Relaxed crystal structures

Rh4Ge3Bi (R3), relaxed in r2SCAN+rVV10:
{"group": "R3", "cell": {"a": 7.026, "c": 9.05}, "sites": [["Rh", "3a", 0, 0, 0.145], ["Rh", "9b", 0.3062, 0.4012, 0.2989], ["Bi", "3a", 0, 0, 0.8529], ["Ge", "9b", 0.9379, 0.2101, 0.4031]]}

Pd6Ge2Bi (P-62m), relaxed in r2SCAN+rVV10:
{"group": "P-62m", "cell": {"a": 7.182, "c": 3.246}, "sites": [["Pd", "3f", 0.312, 0, 0], ["Pd", "3g", 0.622, 0, 0.5], ["Ge", "2c", "1/3", "2/3", 0], ["Bi", "1b", 0, 0, 0.5]]}

Ni3GeBi (P-6m2), relaxed in r2SCAN+rVV10:
{"group": "P-6m2", "cell": {"a": 3.951, "c": 5.368}, "sites": [["Ni", "2g", 0, 0, 0.2357], ["Ni", "1e", "2/3", "1/3", 0], ["Ge", "1c", "1/3", "2/3", 0], ["Bi", "1f", "2/3", "1/3", 0.5]]}

Rh3GeBi (P-6m2), relaxed in r2SCAN+rVV10:
{"group": "P-6m2", "cell": {"a": 4.155, "c": 5.663}, "sites": [["Rh", "2g", 0, 0, 0.2455], ["Rh", "1e", "2/3", "1/3", 0], ["Ge", "1c", "1/3", "2/3", 0], ["Bi", "1f", "2/3", "1/3", 0.5]]}

Rh3SnBi (P-6m2), relaxed in r2SCAN+rVV10:
{"group": "P-6m2", "cell": {"a": 4.347, "c": 5.585}, "sites": [["Rh", "2g", 0, 0, 0.2496], ["Rh", "1e", "2/3", "1/3", 0], ["Sn", "1c", "1/3", "2/3", 0], ["Bi", "1f", "2/3", "1/3", 0.5]]}

Pd6Ge2Bi (P-62c), relaxed in r2SCAN+rVV10:
{"group": "P-62c", "cell": {"a": 6.932, "c": 6.956}, "sites": [["Pd", "6h", 0.2709, 0.0207, 0.25], ["Pd", "6g", 0.6156, 0, 0], ["Ge", "2a", 0, 0, 0], ["Ge", "2d", "2/3", "1/3", 0.25], ["Bi", "2c", "1/3", "2/3", 0.25]]}

Pd6Ge2Bi (Pnma), relaxed in r2SCAN+rVV10:
{"group": "Pnma", "cell": {"a": 7.113, "b": 9.599, "c": 8.458}, "sites": [["Pd", "4c", 0.0442, 0.25, 0.1548], ["Pd", "8d", 0.0545, 0.5734, 0.1371], ["Pd", "4c", 0.1305, 0.25, 0.5757], ["Pd", "8d", 0.1078, 0.5719, 0.6107], ["Bi", "4c", 0.7551, 0.25, 0.6232], ["Ge", "8d", 0.7519, 0.5833, 0.6261]]}

Pd2Ge (Pnma), relaxed in r2SCAN+rVV10:
{"group": "Pnma", "cell": {"a": 6.432, "b": 3.722, "c": 7.51}, "sites": [["Pd", "4c", 0.034, 0.25, 0.161], ["Pd", "4c", 0.1382, 0.25, 0.5699], ["Ge", "4c", 0.7495, 0.25, 0.6253]]}

Pd6Ge2Bi (P-62m), relaxed in r2SCAN+rVV10:
{"group": "P-62m", "cell": {"a": 7.019, "c": 6.759}, "sites": [["Pd", "3f", 0.244, 0, 0], ["Pd", "3g", 0.2855, 0, 0.5], ["Pd", "6i", 0.6234, 0, 0.2725], ["Ge", "2e", 0, 0, 0.271], ["Ge", "2d", "1/3", "2/3", 0.5], ["Bi", "2c", "1/3", "2/3", 0]]}

Ni5Ge2Bi (P63/mmc), relaxed in r2SCAN+rVV10:
{"group": "P6_3/mmc", "cell": {"a": 3.958, "c": 15.711}, "sites": [["Ni", "2a", 0, 0, 0], ["Ni", "4e", 0, 0, 0.1613], ["Ni", "4f", "1/3", "2/3", 0.0761], ["Ge", "4f", "1/3", "2/3", 0.581], ["Bi", "2c", "1/3", "2/3", 0.25]]}

Co5Ge2Bi (P63/mmc), relaxed in r2SCAN+rVV10:
{"group": "P6_3/mmc", "cell": {"a": 3.998, "c": 15.449}, "sites": [["Co", "2a", 0, 0, 0], ["Co", "4e", 0, 0, 0.1604], ["Co", "4f", "1/3", "2/3", 0.0571], ["Ge", "4f", "1/3", "2/3", 0.5964], ["Bi", "2c", "1/3", "2/3", 0.25]]}

Rh5Ge2Bi (Pbam), relaxed in r2SCAN+rVV10:
{"group": "Pbam", "cell": {"a": 5.639, "b": 11.609, "c": 3.788}, "sites": [["Rh", "2c", 0, 0.5, 0], ["Rh", "4g", 0.1247, 0.223, 0], ["Rh", "4h", 0.3022, 0.3714, 0.5], ["Ge", "4h", 0.387, 0.1586, 0.5], ["Bi", "2a", 0, 0, 0]]}
